Relaxed structures: La2Rh2Pd4B

In La2Rh2Pd4B, one Pd atom in 16 (13-fold site) was replaced by In or Pt. All runs used one cell of 36 atoms, in which the atoms and the lattice relaxed.

La2Rh2Pd4B (P4/mmm), relaxed in HSE06:
{"group": "P4/mmm", "cell": {"a": 4.257, "c": 8.36}, "sites": [["B", "1d", 0.5, 0.5, 0.5], ["La", "2g", 0, 0, 0.2498], ["Pd", "2f", 0, 0.5, 0], ["Pd", "2h", 0.5, 0.5, 0.2418], ["Rh", "2e", 0, 0.5, 0.5]]}

In substituting for Pd (13-fold site) in La2Rh2Pd4B (P4/mmm), 1 in 16, relaxed in r2SCAN:
{"group": "I4mm", "cell": {"a": 8.617, "c": 16.622}, "sites": [["B", "2a", 0, 0, 0.0027], ["B", "2a", 0, 0, 0.5194], ["B", "4b", 0, 0.5, 0.0002], ["In", "2a", 0, 0, 0.3619], ["La", "8c", 0.239, 0.239, 0.8751], ["La", "8c", 0.2496, 0.2496, 0.6231], ["Pd", "2a", 0, 0, 0.1325], ["Pd", "2a", 0, 0, 0.6432], ["Pd", "2a", 0, 0, 0.8677], ["Pd", "4b", 0, 0.5, 0.13], ["Pd", "4b", 0, 0.5, 0.37], ["Pd", "8d", 0, 0.254, 0.2516], ["Pd", "8d", 0, 0.2556, 0.7488], ["Rh", "8d", 0, 0.2458, 0.4935], ["Rh", "8d", 0, 0.2502, 0.0009]]}

In substituting for Pd (13-fold site) in La2Rh2Pd4B (P4/mmm), 1 in 16, relaxed in PBEsol:
{"group": "I4mm", "cell": {"a": 8.537, "c": 16.43}, "sites": [["B", "2a", 0, 0, 0.0022], ["B", "2a", 0, 0, 0.5182], ["B", "4b", 0, 0.5, 0.5], ["In", "2a", 0, 0, 0.3612], ["La", "8c", 0.2395, 0.2395, 0.875], ["La", "8c", 0.2494, 0.2494, 0.6237], ["Pd", "2a", 0, 0, 0.1325], ["Pd", "2a", 0, 0, 0.6424], ["Pd", "2a", 0, 0, 0.8677], ["Pd", "4b", 0, 0.5, 0.1301], ["Pd", "4b", 0, 0.5, 0.3697], ["Pd", "8d", 0, 0.2543, 0.2512], ["Pd", "8d", 0, 0.255, 0.7491], ["Rh", "8d", 0, 0.2463, 0.494], ["Rh", "8d", 0, 0.2503, 0.0011]]}

In substituting for Pd (13-fold site) in La2Rh2Pd4B (P4/mmm), 1 in 16, relaxed in HSE06:
{"group": "I4mm", "cell": {"a": 8.592, "c": 16.62}, "sites": [["B", "2a", 0, 0, 0.0033], ["B", "2a", 0, 0, 0.5154], ["B", "4b", 0, 0.5, 0.4998], ["In", "2a", 0, 0, 0.3619], ["La", "8c", 0.2385, 0.2385, 0.8755], ["La", "8c", 0.2496, 0.2496, 0.6233], ["Pd", "2a", 0, 0, 0.1323], ["Pd", "2a", 0, 0, 0.6389], ["Pd", "2a", 0, 0, 0.8689], ["Pd", "4b", 0, 0.5, 0.1293], ["Pd", "4b", 0, 0.5, 0.3705], ["Pd", "8d", 0, 0.2538, 0.2522], ["Pd", "8d", 0, 0.2538, 0.7488], ["Rh", "8d", 0, 0.2462, 0.4941], ["Rh", "8d", 0, 0.2501, 0.001]]}

Pt substituting for Pd (13-fold site) in La2Rh2Pd4B (P4/mmm), 1 in 16, relaxed in r2SCAN:
{"group": "I4mm", "cell": {"a": 8.558, "c": 16.656}, "sites": [["B", "2a", 0, 0, 0.4996], ["B", "2a", 0, 0, 0.999], ["B", "4b", 0, 0.5, 0.001], ["La", "8c", 0.2494, 0.2494, 0.8747], ["La", "8c", 0.25, 0.25, 0.625], ["Pd", "2a", 0, 0, 0.1293], ["Pd", "2a", 0, 0, 0.6294], ["Pd", "2a", 0, 0, 0.869], ["Pd", "4b", 0, 0.5, 0.1309], ["Pd", "4b", 0, 0.5, 0.3703], ["Pd", "8d", 0, 0.249, 0.2504], ["Pd", "8d", 0, 0.25, 0.7496], ["Pt", "2a", 0, 0, 0.3718], ["Rh", "8d", 0, 0.2496, 0.0003], ["Rh", "8d", 0, 0.2515, 0.4993]]}

Pt substituting for Pd (13-fold site) in La2Rh2Pd4B (P4/mmm), 1 in 16, relaxed in PBEsol:
{"group": "I4mm", "cell": {"a": 8.483, "c": 16.443}, "sites": [["B", "2a", 0, 0, 0.4997], ["B", "2a", 0, 0, 0.9994], ["B", "4b", 0, 0.5, 0.0008], ["La", "8c", 0.2493, 0.2493, 0.8744], ["La", "8c", 0.2499, 0.2499, 0.6254], ["Pd", "2a", 0, 0, 0.1299], ["Pd", "2a", 0, 0, 0.6299], ["Pd", "2a", 0, 0, 0.869], ["Pd", "4b", 0, 0.5, 0.1311], ["Pd", "4b", 0, 0.5, 0.3699], ["Pd", "8d", 0, 0.2493, 0.2504], ["Pd", "8d", 0, 0.2499, 0.7497], ["Pt", "2a", 0, 0, 0.3707], ["Rh", "8d", 0, 0.2497, 0.0004], ["Rh", "8d", 0, 0.2512, 0.4993]]}

Pt substituting for Pd (13-fold site) in La2Rh2Pd4B (P4/mmm), 1 in 16, relaxed in HSE06:
{"group": "I4mm", "cell": {"a": 8.525, "c": 16.684}, "sites": [["B", "2a", 0, 0, 0.4993], ["B", "2a", 0, 0, 0.9996], ["B", "4b", 0, 0.5, 0.0008], ["La", "8c", 0.2494, 0.2494, 0.8748], ["La", "8c", 0.25, 0.25, 0.6249], ["Pd", "2a", 0, 0, 0.1288], ["Pd", "2a", 0, 0, 0.6283], ["Pd", "2a", 0, 0, 0.8702], ["Pd", "4b", 0, 0.5, 0.1299], ["Pd", "4b", 0, 0.5, 0.3712], ["Pd", "8d", 0, 0.249, 0.2506], ["Pd", "8d", 0, 0.2498, 0.7496], ["Pt", "2a", 0, 0, 0.3724], ["Rh", "8d", 0, 0.2495, 0.0003], ["Rh", "8d", 0, 0.2515, 0.4993]]}
